Relaxed surfaces of Co9Ga8Sb2 (P-1)

Miller indices refer to the conventional cell with roughly a = 6.5 Å, b = 6.5 Å, c = 5.8 Å, alpha = 90.0°, beta = 90.0°, gamma = 90.0°. A slab's termination, or an adsorbate's site, needn't be the most stable one. Unless it was free, the lattice is the bulk crystal's, which may come from another functional.

A (1-30) slab (45 Co, 40 Ga and 10 Sb atoms, net moment 34.8 μB), relaxed in r2SCAN:
95
Lattice="5.8392 0 0 0.3034 20.4082 0 0 0 22.6453" pbc="T T F"
Sb 1.543 4.111 6.926
Sb 4.537 8.148 6.894
Ga 1.803 16.3 7.003
Ga 4.752 20.34 7.03
Ga 1.664 20.377 7.048
Ga 4.611 12.291 7.146
Ga 4.469 16.294 7.108
Co 5.867 2.096 7.231
Ga 4.406 4.069 7.19
Co 3.095 10.348 7.234
Ga 1.588 12.284 7.163
Co 3.111 14.223 7.219
Co 6.056 18.208 7.204
Co 2.906 1.845 7.291
Ga 1.625 8.233 7.251
Co 0.163 10.205 7.297
Co 6.043 14.377 7.306
Co 3.21 18.421 7.276
Co 3.021 6.141 7.372
Co 6.044 16.379 9.13
Ga 4.522 6.056 9.224
Ga 1.537 6.153 9.237
Co 3.126 8.146 9.209
Ga 1.641 10.18 9.204
Ga 4.541 14.239 9.203
Ga 1.693 14.346 9.215
Sb 4.472 1.946 9.307
Ga 1.488 1.957 9.317
Co 0.139 4.014 9.301
Co 2.953 4.062 9.253
Co 5.918 8.192 9.281
Ga 4.518 10.24 9.257
Co 6.013 12.242 9.268
Co 3.089 12.26 9.308
Co 3.121 16.327 9.339
Sb 1.698 18.446 9.283
Ga 4.63 18.462 9.256
Co 2.919 0.006 9.442
Co 0.11 6.077 11.197
Ga 4.521 8.098 11.247
Ga 1.589 8.202 11.196
Co 5.984 10.232 11.25
Ga 1.554 4.045 11.312
Ga 4.416 4.115 11.333
Co 3.022 6.125 11.288
Co 3.051 10.184 11.258
Sb 1.585 12.318 11.34
Ga 4.564 12.314 11.28
Co 3.137 14.284 11.323
Sb 4.69 16.25 11.306
Ga 1.45 0.063 11.399
Co 2.949 2.035 11.357
Co 5.86 2.083 11.448
Ga 1.71 16.255 11.365
Co 0.29 18.336 11.396
Co 3.223 18.385 11.388
Ga 4.685 20.367 11.449
Co 3.051 8.154 13.203
Co 5.832 4.146 13.345
Sb 1.499 6.214 13.339
Ga 4.482 6.203 13.328
Co 3.154 12.242 13.306
Co 3.185 16.309 13.337
Co 2.845 0.014 13.436
Ga 4.434 2.007 13.408
Ga 1.449 2.104 13.422
Co 3.018 4.098 13.392
Ga 1.644 10.106 13.389
Sb 4.576 10.122 13.362
Ga 4.581 14.222 13.43
Ga 1.733 14.329 13.442
Co 0.261 16.326 13.377
Ga 1.756 18.329 13.388
Ga 4.633 18.388 13.442
Co 0.356 20.377 13.364
Co 0.23 12.189 13.516
Co 2.949 2.019 15.273
Co 0.231 14.192 15.339
Co 6.112 18.363 15.348
Co 0.104 6.064 15.414
Co 3.065 6.315 15.354
Co 3.064 10.147 15.369
Co 0.218 10.36 15.441
Co 3.164 14.346 15.427
Co 3.179 18.22 15.411
Ga 4.649 20.336 15.394
Ga 1.564 4.091 15.455
Ga 1.805 12.275 15.537
Ga 1.663 16.277 15.5
Ga 4.686 16.285 15.482
Ga 1.523 8.228 15.615
Ga 4.61 8.191 15.597
Ga 4.471 12.269 15.642
Sb 4.428 4.049 15.719
Sb 1.434 0.012 15.752

A (010) slab (36 Co, 32 Ga and 8 Sb atoms, net moment 24.7 μB), relaxed in r2SCAN:
76
Lattice="8.6505 0 0 0.8834 8.7212 0 0 0 27.2706" pbc="T T F"
Sb 2.494 0.382 7.358
Sb 7.227 4.663 7.507
Co 2.849 6.602 7.524
Ga 5.268 6.875 7.867
Ga 0.618 2.541 8.013
Co 1.015 4.915 8.457
Co 4.771 0.502 8.604
Co 2.923 2.498 8.623
Co 7.544 7.034 8.555
Ga 7.164 0.727 9.005
Ga 5.286 2.841 9.005
Ga 3.394 4.878 9.039
Ga 1.232 7.262 9.117
Co 7.633 3.103 9.67
Co 3.653 7.464 9.675
Co 0.927 0.869 9.767
Co 5.776 5.203 9.754
Ga 1.403 3.319 10.383
Ga 8.153 5.439 10.397
Ga 6.073 7.652 10.392
Ga 3.326 1.065 10.49
Co 3.815 3.493 11.022
Co 8.506 7.888 10.993
Co 5.744 1.348 11.082
Co 1.876 5.703 11.075
Ga 8.167 1.585 11.605
Ga 6.178 3.696 11.606
Ga 4.287 5.929 11.583
Ga 2.237 8.067 11.637
Co 1.882 1.781 12.332
Co 6.672 6.125 12.287
Co 8.586 3.894 12.353
Co 4.679 8.238 12.377
Ga 4.321 2.05 12.987
Sb 2.433 4.167 13.023
Ga 9.085 6.395 12.96
Sb 7.189 8.519 13.01
Co 6.664 2.184 13.622
Co 2.761 6.561 13.649
Sb 6.991 4.579 14.248
Sb 2.235 0.226 14.26
Ga 0.339 2.35 14.31
Ga 5.104 6.695 14.284
Co 4.745 0.508 14.894
Co 0.839 4.851 14.918
Co 7.542 6.965 14.939
Co 2.752 2.62 14.984
Ga 7.187 0.679 15.633
Ga 5.137 2.816 15.687
Ga 3.246 5.049 15.665
Ga 1.257 7.16 15.665
Co 7.548 3.042 16.196
Co 5.61 5.252 16.249
Co 3.681 7.398 16.188
Co 0.919 0.857 16.278
Ga 6.098 7.68 16.78
Ga 3.351 1.093 16.878
Ga 1.271 3.306 16.873
Ga 8.022 5.427 16.888
Co 3.649 3.542 17.517
Co 8.498 7.876 17.504
Co 5.772 1.281 17.595
Co 1.791 5.642 17.601
Ga 8.192 1.484 18.153
Ga 6.03 3.867 18.232
Ga 4.138 5.904 18.266
Ga 2.26 8.018 18.265
Co 6.502 6.247 18.648
Co 1.881 1.711 18.715
Co 4.654 8.244 18.666
Co 8.409 3.83 18.814
Ga 8.806 6.205 19.258
Ga 4.157 1.871 19.403
Co 6.575 2.143 19.747
Sb 2.197 4.083 19.764
Sb 6.931 8.364 19.912

A (-111) slab (27 Co, 24 Ga and 6 Sb atoms, net moment 21.6 μB), relaxed in r2SCAN:
57
Lattice="8.6505 0 0 -3.9384 7.83 0 0 0 24.7946" pbc="T T F"
Sb 2.212 0.775 6.963
Co 4.848 1.505 7.484
Ga 7.235 2.039 7.56
Ga 3.263 3.381 7.834
Co 0.843 2.808 7.931
Ga -0.625 4.751 7.903
Co 5.65 3.909 8.105
Ga 4.206 6.035 8.309
Co 1.797 5.196 8.399
Ga 0.31 7.195 8.615
Co -2.08 6.628 8.714
Co 6.555 0.08 9.067
Ga 0.41 0.708 9.287
Co 2.88 1.312 9.457
Ga 5.23 2.041 9.784
Co -0.987 2.622 9.93
Ga 1.427 3.31 10.123
Co 3.814 4.051 10.312
Sb -2.363 4.764 10.351
Sb 2.222 6.059 10.725
Co 4.702 6.737 10.92
Ga -1.48 7.406 11.064
Co 4.821 0.273 11.438
Ga 7.22 0.889 11.542
Co 0.957 1.52 11.693
Ga 3.386 2.189 11.82
Co 5.789 2.874 12.059
Ga -0.457 3.518 12.182
Co 1.887 4.177 12.397
Ga 4.23 4.836 12.613
Co -2.016 5.481 12.736
Ga 0.388 6.165 12.974
Co 2.817 6.835 13.101
Ga -3.446 7.466 13.253
Co 2.891 0.251 13.357
Ga 5.254 0.948 13.731
Co 7.723 1.618 13.875
Sb 1.552 2.296 14.069
Sb 6.137 3.591 14.444
Co -0.04 4.303 14.482
Ga 2.346 5.045 14.672
Co 4.761 5.733 14.865
Ga -1.456 6.314 15.011
Co 0.894 7.042 15.338
Ga 3.364 7.647 15.507
Co 1.157 0.444 15.728
Co 5.853 1.726 16.081
Ga 3.464 1.159 16.179
Co 1.977 3.158 16.395
Ga -0.432 2.319 16.486
Co -1.877 4.446 16.69
Ga 4.399 3.603 16.892
Co 2.931 5.547 16.864
Ga 0.51 4.974 16.96
Ga 5.19 6.316 17.235
Co -1.074 6.849 17.311
Sb 1.562 7.579 17.832

A (122) slab (45 Co, 40 Ga and 10 Sb atoms, net moment 27.2 μB), relaxed in r2SCAN:
95
Lattice="8.7647 0 0 -3.9874 13.6806 0 0 0 22.6248" pbc="T T F"
Sb 5.231 2.819 6.631
Sb 4.303 12.387 6.845
Ga 6.295 5.49 7.05
Ga 2.181 6.758 7.053
Ga -0.545 11.02 7.09
Co 6.759 0.813 7.247
Ga 0.479 1.445 7.172
Ga 1.272 4.161 7.157
Ga -1.508 8.308 7.225
Co 1.007 8.886 7.237
Ga 3.376 9.589 7.156
Ga 4.287 0.093 7.298
Co 2.791 2.098 7.286
Co 7.682 3.352 7.339
Co 3.681 4.685 7.327
Co -0.231 6.233 7.267
Co -2.932 10.396 7.359
Co 1.788 11.847 7.375
Co -2.02 13.039 7.396
Sb 4.345 6.292 9.061
Co 8.697 0.008 9.239
Co 5.811 4.146 9.19
Ga -0.588 4.85 9.208
Ga 2.311 0.747 9.284
Ga 7.293 2.067 9.324
Co 0.938 2.791 9.324
Ga 3.396 3.349 9.27
Co 1.844 5.561 9.305
Ga 0.392 7.541 9.262
Co 2.861 8.301 9.293
Ga 5.274 9.033 9.257
Co -1.104 9.644 9.289
Sb 1.35 10.291 9.316
Co 3.802 11.043 9.268
Ga 2.36 13.159 9.278
Co -1.982 6.941 9.358
Ga -2.537 11.725 9.382
Co -0.162 12.305 9.365
Sb 4.384 0.133 11.241
Co 3.864 4.849 11.201
Ga 0.432 1.376 11.313
Co 2.884 2.135 11.312
Ga 5.336 2.893 11.311
Co 7.69 3.488 11.254
Ga 6.267 5.543 11.321
Co -0.12 6.184 11.304
Ga 2.369 7.008 11.261
Co 4.776 7.604 11.262
Ga -1.586 8.307 11.292
Ga 3.366 9.643 11.333
Co 1.901 11.766 11.32
Ga 4.278 12.406 11.304
Co 6.843 0.781 11.371
Sb 1.384 4.136 11.383
Co -2.995 10.346 11.363
Ga -0.589 10.942 11.364
Co -2.084 13.101 11.424
Ga 4.318 6.224 13.243
Co 4.83 1.478 13.301
Ga 7.239 2.202 13.301
Ga 3.457 3.522 13.341
Ga -0.579 4.791 13.347
Co 1.943 5.645 13.26
Sb 0.43 7.659 13.309
Co 2.884 8.306 13.336
Co -1.081 9.649 13.332
Co 3.762 11.009 13.266
Co -0.064 12.389 13.32
Co 8.722 0.123 13.435
Ga 2.371 0.92 13.355
Co 5.835 4.261 13.386
Co 6.743 6.906 13.357
Ga 5.271 8.917 13.368
Ga 1.388 10.408 13.363
Ga 2.368 13.099 13.417
Sb -2.564 11.658 13.563
Co 3.8 4.91 15.229
Co -0.008 6.103 15.25
Co 6.851 0.917 15.285
Co 2.977 2.171 15.339
Ga 1.481 4.176 15.327
Co 4.712 7.553 15.266
Co -1.9 13.265 15.298
Co -0.991 3.456 15.378
Co 0.773 9.064 15.388
Ga 3.288 9.642 15.4
Co 2.012 11.716 15.358
Ga 4.495 0.108 15.468
Ga 5.289 2.824 15.453
Ga 2.326 6.93 15.535
Ga -1.596 8.361 15.469
Ga -0.4 11.192 15.572
Ga 4.25 12.46 15.575
Sb 6.242 5.563 15.78
Sb 0.536 1.45 15.994
